Relaxed structures from a DFT study of the bcc Mo(110) / 4 atomic planes of CsCl-type RuAl(110) / bcc Mo(110) junction

They can include metastable forms and reference structures, such as a clean host or a free molecule. Learned potentials proposed many of the starting structures, and made any amorphous part.

The stack (Al8Mo40Ru8), relaxed in r2SCAN under constraints:
56
Lattice="5.312 0 0 -1.7707 5.0082 0 0 0 42" pbc="T T F"
Mo 0.885 1.252 6.5
Mo 3.541 1.252 6.5
Mo 0 3.756 6.5
Mo 2.656 3.756 6.5
Mo 0 0 8.781
Mo 2.656 0 8.781
Mo -0.885 2.504 8.781
Mo 1.771 2.504 8.781
Mo 0.885 1.252 11.041
Mo 2.656 3.756 11.041
Mo 3.541 1.252 11.083
Mo 0 3.756 11.083
Mo 2.656 0 13.318
Mo -0.885 2.504 13.318
Mo 0 0 13.365
Mo 1.771 2.504 13.365
Mo 0.886 1.252 15.562
Mo 2.656 3.756 15.562
Mo 3.542 1.252 15.679
Mo 0 3.756 15.679
Ru 2.656 0 17.761
Ru -0.885 2.504 17.761
Al 0 0 17.874
Al 1.771 2.504 17.874
Ru 0.886 1.252 19.88
Ru 2.656 3.756 19.88
Al 3.542 1.252 19.97
Al 0 3.756 19.97
Al 0 0 21.944
Al 1.771 2.504 21.944
Ru 2.656 0 22.034
Ru -0.885 2.504 22.034
Al 3.542 1.252 24.04
Al 0 3.756 24.04
Ru 0.886 1.252 24.152
Ru 2.656 3.756 24.152
Mo 0 0 26.234
Mo 1.771 2.504 26.234
Mo 2.656 0 26.351
Mo -0.885 2.504 26.351
Mo 3.542 1.252 28.547
Mo 0 3.756 28.547
Mo 0.886 1.252 28.594
Mo 2.656 3.756 28.594
Mo 0 0 30.828
Mo 1.771 2.504 30.828
Mo 2.656 0 30.87
Mo -0.885 2.504 30.87
Mo 0.886 1.252 33.129
Mo 3.542 1.252 33.129
Mo 0 3.756 33.129
Mo 2.656 3.756 33.129
Mo 0 0 35.41
Mo 2.656 0 35.41
Mo -0.885 2.504 35.41
Mo 1.771 2.504 35.41

One of the parted halves (Al8Mo20Ru8), relaxed in r2SCAN with the first 8 atoms held:
36
Lattice="5.312 0 0 -1.7707 5.0082 0 0 0 42" pbc="T T F"
Mo 0.885 1.252 6.5
Mo 3.541 1.252 6.5
Mo 0 3.756 6.5
Mo 2.656 3.756 6.5
Mo 0 0 8.781
Mo 2.656 0 8.781
Mo -0.885 2.504 8.781
Mo 1.771 2.504 8.781
Mo 0.885 1.252 11.041
Mo 2.656 3.757 11.041
Mo 3.541 1.252 11.082
Mo 0 3.757 11.082
Mo 2.656 0.001 13.317
Mo -0.886 2.505 13.317
Mo 0 0.001 13.365
Mo 1.77 2.505 13.365
Mo 0.885 1.253 15.557
Mo 2.656 3.757 15.557
Mo 3.541 1.253 15.681
Mo 0 3.757 15.682
Ru 2.656 0.002 17.765
Ru -0.886 2.506 17.766
Al 0 0.002 17.871
Al 1.77 2.506 17.871
Ru 0.885 1.254 19.886
Ru 2.655 3.758 19.886
Al 3.541 1.254 19.951
Al -0.001 3.758 19.951
Al 0.001 0.002 21.963
Ru 2.657 0.002 21.986
Ru -0.885 2.506 21.985
Al 1.771 2.505 21.967
Ru 0.879 1.246 24.022
Al 3.533 1.262 24.007
Al 0.006 3.752 24.006
Ru 2.659 3.768 24.021

One of the parted halves (Al8Mo20Ru8, net moment 1.9 μB), relaxed in r2SCAN with the first 8 atoms held:
36
Lattice="5.312 0 0 -1.7707 5.0082 0 0 0 42" pbc="T T F"
Mo 0.885 1.252 6.5
Mo 3.541 1.252 6.5
Mo 0 3.756 6.5
Mo 2.656 3.756 6.5
Mo 0 0 8.781
Mo 2.656 0 8.781
Mo -0.885 2.504 8.781
Mo 1.771 2.504 8.781
Mo 0.885 1.252 11.041
Mo 2.656 3.756 11.041
Mo 3.541 1.252 11.082
Mo 0 3.756 11.082
Mo 2.656 0 13.318
Mo -0.885 2.504 13.318
Mo 0 0 13.366
Mo 1.771 2.504 13.366
Mo 0.885 1.252 15.557
Mo 2.656 3.756 15.557
Mo 3.541 1.252 15.684
Mo 0 3.756 15.684
Ru 2.656 0 17.767
Ru -0.885 2.504 17.767
Al 0 0 17.872
Al 1.771 2.504 17.872
Ru 0.886 1.252 19.887
Ru 2.656 3.756 19.887
Al 3.542 1.252 19.955
Al 0 3.756 19.956
Al 0.002 0.001 21.946
Al 1.771 2.502 21.948
Ru -0.885 2.504 22.006
Ru 0.887 5.007 22.006
Ru 0.883 1.247 24.012
Al 3.538 1.255 24.026
Al 0.004 3.752 24.026
Ru 2.659 3.76 24.011

One of the parted halves (Mo20), relaxed in r2SCAN with the first 8 atoms held:
20
Lattice="5.312 0 0 -1.7707 5.0082 0 0 0 42" pbc="T T F"
Mo 0.886 1.252 33.129
Mo 3.542 1.252 33.129
Mo 0 3.756 33.129
Mo 2.656 3.756 33.129
Mo 0 0 35.41
Mo 2.656 0 35.41
Mo -0.885 2.504 35.41
Mo 1.771 2.504 35.41
Mo 0 0.001 26.364
Mo 2.658 0 26.364
Mo -0.884 2.505 26.364
Mo 1.771 2.505 26.364
Mo 0.886 1.253 28.571
Mo 3.542 1.253 28.57
Mo 0.001 3.757 28.571
Mo 2.657 3.757 28.571
Mo 0.001 0 30.851
Mo 2.657 0 30.851
Mo -0.885 2.504 30.851
Mo 1.771 2.505 30.851
